Relaxed structures: P42/nmc Nb4O5(201) on P-3m1 MgAl2C2(0001)

1 cell of Nb4O5(201) on 8 of MgAl2C2(0001), with [010] along [11-20]; the film is strained by +1.3% and −0.1% in the plane and −0.4% along its normal. The learned potential PET-MAD placed the film on the substrate, for up to three pairs of terminations. DFT then relaxed up to 6 Å on each side of the interface, with the rest of the substrate held and the rest of the film rigid, and the same atoms of each slab alone.

The interface (64 Al, 64 C, 32 Mg, 40 Nb and 50 O atoms), relaxed in r2SCAN+rVV10:
250
Lattice="6.7324 0 0 0 11.6609 0 0 0 50.4" pbc="T T F"
Al 1.682 0.975 7.471
Al 5.049 0.975 7.471
Al 3.366 3.891 7.471
Al 6.732 3.891 7.471
Al 1.682 6.806 7.471
Al 5.049 6.806 7.471
Al 3.366 9.721 7.471
Al 6.732 9.721 7.471
C 0 1.946 7.902
C 3.366 1.946 7.902
C 1.683 4.861 7.902
C 5.049 4.861 7.902
C 0 7.776 7.902
C 3.366 7.776 7.902
C 1.683 10.692 7.902
C 5.049 10.692 7.902
Mg 0.001 0.004 9.487
Mg 3.367 0.004 9.487
Mg 1.684 2.919 9.487
Mg 5.05 2.919 9.487
Mg 0.001 5.834 9.487
Mg 3.367 5.834 9.487
Mg 1.684 8.75 9.487
Mg 5.05 8.75 9.487
C 1.684 0.973 11.044
C 5.05 0.973 11.044
C 0.001 3.888 11.044
C 3.367 3.888 11.044
C 1.684 6.803 11.044
C 5.05 6.803 11.044
C 0.001 9.719 11.044
C 3.367 9.719 11.044
Al -0.001 1.945 11.505
Al 3.366 1.945 11.505
Al 1.683 4.86 11.505
Al 5.049 4.86 11.505
Al -0.001 7.775 11.505
Al 3.366 7.775 11.505
Al 1.683 10.69 11.505
Al 5.049 10.69 11.505
Al 1.683 0.972 13.236
Al 5.049 0.972 13.236
Al 0 3.887 13.236
Al 3.366 3.887 13.236
Al 1.683 6.802 13.236
Al 5.049 6.802 13.236
Al 0 9.717 13.236
Al 3.366 9.717 13.236
C 0 1.944 13.701
C 3.366 1.944 13.701
C 1.683 4.859 13.701
C 5.049 4.859 13.701
C 0 7.774 13.701
C 3.366 7.774 13.701
C 1.683 10.689 13.701
C 5.049 10.689 13.701
Mg 0 0 15.254
Mg 3.366 0 15.254
Mg 1.683 2.915 15.254
Mg 5.049 2.915 15.254
Mg 0 5.83 15.254
Mg 3.366 5.83 15.254
Mg 1.683 8.746 15.254
Mg 5.049 8.746 15.254
C 1.683 0.972 16.808
C 5.049 0.972 16.808
C 0 3.887 16.808
C 3.366 3.887 16.808
C 1.683 6.802 16.808
C 5.049 6.802 16.808
C 0 9.717 16.808
C 3.366 9.717 16.808
Al 0 1.944 17.272
Al 3.366 1.944 17.272
Al 1.683 4.859 17.272
Al 5.049 4.859 17.272
Al 0 7.774 17.272
Al 3.366 7.774 17.272
Al 1.683 10.689 17.272
Al 5.049 10.689 17.272
Al 1.683 0.972 18.996
Al 5.049 0.972 18.996
Al 0 3.887 18.996
Al 3.366 3.887 18.996
Al 1.683 6.802 18.996
Al 5.049 6.802 18.996
Al 0 9.717 18.996
Al 3.366 9.717 18.996
C 0 1.944 19.461
C 3.366 1.944 19.461
C 1.683 4.859 19.461
C 5.049 4.859 19.461
C 0 7.774 19.461
C 3.366 7.774 19.461
C 1.683 10.689 19.461
C 5.049 10.689 19.461
Mg 0 0 21.015
Mg 3.366 0 21.015
Mg 1.683 2.915 21.015
Mg 5.049 2.915 21.015
Mg 0 5.83 21.015
Mg 3.366 5.83 21.015
Mg 1.683 8.746 21.015
Mg 5.049 8.746 21.015
C 1.683 0.972 22.568
C 5.049 0.972 22.568
C 0 3.887 22.568
C 3.366 3.887 22.568
C 1.683 6.802 22.568
C 5.049 6.802 22.568
C 0 9.717 22.568
C 3.366 9.717 22.568
Al 0 1.944 23.033
Al 3.366 1.944 23.033
Al 1.683 4.859 23.033
Al 5.049 4.859 23.033
Al 0 7.774 23.033
Al 3.366 7.774 23.033
Al 1.683 10.689 23.033
Al 5.049 10.689 23.033
Al 1.683 0.967 24.801
Al 5.049 0.972 24.785
Al 0.005 3.874 24.755
Al 3.361 3.874 24.755
Al 1.683 6.811 24.762
Al 5.049 6.797 24.76
Al 0.009 9.728 24.754
Al 3.357 9.729 24.754
C 5.049 4.839 25.186
C 1.683 4.863 25.226
C 0.007 7.785 25.199
C 3.36 7.785 25.199
C 1.683 10.69 25.24
C 5.049 10.687 25.24
C 3.368 1.94 25.265
C 6.73 1.94 25.265
Mg 3.429 5.78 26.742
Mg 6.67 5.78 26.742
Mg 5.05 8.723 26.673
Mg 1.683 2.936 26.835
Mg 5.05 2.982 26.815
Mg 1.683 8.805 26.792
Mg 3.406 11.64 26.864
Mg 6.693 11.64 26.864
C 5.05 6.777 27.98
C 3.375 3.911 28.349
C 6.724 3.911 28.349
C 0.029 9.721 28.335
C 3.337 9.721 28.335
C 5.05 0.883 28.605
C 1.683 0.992 28.56
C 1.683 6.844 28.579
Al 3.494 7.756 28.685
Al 6.606 7.756 28.685
Al 1.683 4.839 28.814
Al 5.05 4.944 28.833
Al 1.683 10.686 28.823
Al 3.389 1.986 28.906
Al 6.71 1.986 28.906
Al 5.05 10.555 28.891
O 3.605 7.687 30.45
O 6.494 7.687 30.45
O 5.05 4.887 30.643
O 3.588 2.139 30.738
O 6.511 2.139 30.738
Nb 1.683 6.815 30.824
Nb 5.05 0.658 31.115
Nb 0.307 4.083 31.107
Nb 3.06 4.083 31.107
Nb 1.683 1.366 31.318
Nb 3.725 9.559 31.322
Nb 6.373 9.559 31.322
O 0.224 11.528 31.559
O 3.142 11.528 31.559
Nb 5.05 6.821 31.669
O 1.683 8.636 31.881
O 0.272 5.991 32.097
O 3.095 5.99 32.097
O 5.049 0.993 33.075
O 3.602 3.73 33.058
O 6.498 3.73 33.058
O 3.601 9.849 33.414
O 6.498 9.849 33.414
Nb 1.684 2.881 33.546
Nb 0.344 0.138 33.777
Nb 3.023 0.138 33.777
Nb 5.049 8.373 33.81
Nb 1.683 9.049 34.046
Nb 3.67 5.622 34.055
Nb 6.43 5.622 34.054
Nb 5.05 2.891 34.302
O 0.238 7.601 34.409
O 3.127 7.6 34.408
O 1.684 4.835 34.571
O 0.233 2.024 34.781
O 3.134 2.024 34.781
O 3.611 11.442 35.761
O 6.488 11.442 35.761
O 5.05 8.652 35.967
O 3.612 5.888 36.162
O 6.491 5.887 36.161
Nb 1.684 10.617 36.276
Nb 5.05 4.418 36.516
Nb 0.312 7.866 36.513
Nb 3.052 7.864 36.512
Nb 3.677 1.669 36.763
Nb 6.42 1.672 36.763
Nb 1.684 5.117 36.761
Nb 5.05 10.582 36.999
O 0.243 3.648 37.114
O 3.122 3.649 37.112
O 1.683 0.884 37.308
O 0.246 9.755 37.515
O 3.122 9.753 37.514
O 3.585 7.498 38.501
O 6.513 7.5 38.502
O 5.048 4.688 38.68
O 3.592 1.932 38.88
O 6.504 1.933 38.877
Nb 1.684 6.624 38.95
Nb 5.049 0.487 39.191
Nb 0.312 3.893 39.234
Nb 3.053 3.889 39.235
Nb 1.682 1.146 39.5
Nb 3.729 9.388 39.471
Nb 6.37 9.389 39.471
Nb 5.049 6.64 39.73
O 0.221 11.333 39.784
O 3.142 11.331 39.784
O 0.223 5.777 40.229
O 3.141 5.774 40.233
O 1.685 8.559 40.152
O 3.621 3.481 41.189
O 6.466 3.483 41.187
O 5.05 0.805 41.337
O 3.608 9.63 41.67
O 6.491 9.627 41.668
Nb 0.352 0.021 41.831
Nb 3.013 0.018 41.833
Nb 1.678 2.643 41.797
Nb 5.05 8.033 41.952
Nb 1.684 8.798 42.039
Nb 3.585 5.452 42.153
Nb 6.511 5.454 42.154
Nb 5.046 2.667 42.424
O 1.683 4.748 42.63
O 0.239 7.369 42.65
O 3.127 7.371 42.641
O 0.065 1.727 42.947
O 3.297 1.726 42.943

The strained slab of P42/nmc Nb4O5(201) alone (40 Nb and 50 O atoms), relaxed in r2SCAN+rVV10:
90
Lattice="6.7324 0 0 0 11.6609 0 0 0 25.92" pbc="T T F"
O 3.454 7.785 6.62
O 6.639 7.785 6.62
O 3.601 2.113 6.958
O 6.491 2.113 6.958
O 5.046 4.784 6.956
Nb 1.68 6.999 7.263
Nb 0.244 3.996 7.474
Nb 3.115 3.996 7.474
Nb 5.046 0.727 7.588
Nb 1.68 1.413 7.624
Nb 3.759 9.506 7.735
Nb 6.333 9.506 7.735
Nb 5.046 6.815 7.786
O 0.219 11.513 7.902
O 3.141 11.513 7.902
O 1.68 8.63 8.307
O 0.271 6.002 8.368
O 3.088 6.001 8.368
O 5.046 0.934 9.441
O 3.597 3.724 9.376
O 6.495 3.724 9.376
Nb 1.68 2.861 9.847
O 3.589 9.833 9.801
O 6.503 9.834 9.8
Nb 0.371 0.116 10.124
Nb 2.989 0.116 10.124
Nb 5.046 8.344 10.111
Nb 3.678 5.626 10.35
Nb 6.415 5.626 10.35
Nb 1.679 9.037 10.444
Nb 5.046 2.89 10.666
O 0.222 7.579 10.719
O 3.137 7.578 10.718
O 1.681 4.818 10.888
O 0.219 2.015 11.099
O 3.141 2.014 11.1
O 3.608 11.42 12.086
O 6.484 11.421 12.086
O 5.046 8.63 12.292
O 3.609 5.867 12.487
O 6.487 5.866 12.486
Nb 1.68 10.596 12.6
Nb 5.046 4.396 12.841
Nb 0.308 7.845 12.838
Nb 3.049 7.842 12.837
Nb 3.673 1.647 13.088
Nb 6.417 1.651 13.088
Nb 1.68 5.095 13.085
Nb 5.046 10.56 13.324
O 0.24 3.626 13.439
O 3.118 3.627 13.437
O 1.679 0.862 13.633
O 0.243 9.734 13.84
O 3.118 9.731 13.839
O 3.582 7.477 14.826
O 6.509 7.478 14.827
O 5.044 4.666 15.005
O 3.588 1.91 15.205
O 6.501 1.911 15.202
Nb 1.68 6.603 15.275
Nb 5.045 0.465 15.516
Nb 0.309 3.871 15.559
Nb 3.049 3.867 15.56
Nb 1.679 1.125 15.825
Nb 3.725 9.367 15.796
Nb 6.367 9.367 15.796
Nb 5.045 6.618 16.055
O 0.218 11.311 16.109
O 3.139 11.31 16.109
O 1.682 8.537 16.477
O 0.219 5.755 16.554
O 3.138 5.753 16.558
O 3.618 3.459 17.515
O 6.462 3.462 17.512
O 5.046 0.784 17.662
O 3.604 9.608 17.994
O 6.487 9.605 17.993
Nb 1.675 2.621 18.122
Nb 0.348 -0.001 18.156
Nb 3.009 11.657 18.158
Nb 5.046 8.011 18.277
Nb 1.681 8.776 18.364
Nb 3.582 5.43 18.478
Nb 6.508 5.432 18.479
Nb 5.043 2.645 18.748
O 1.679 4.726 18.955
O 0.235 7.348 18.974
O 3.123 7.349 18.966
O 0.061 1.705 19.272
O 3.294 1.704 19.268
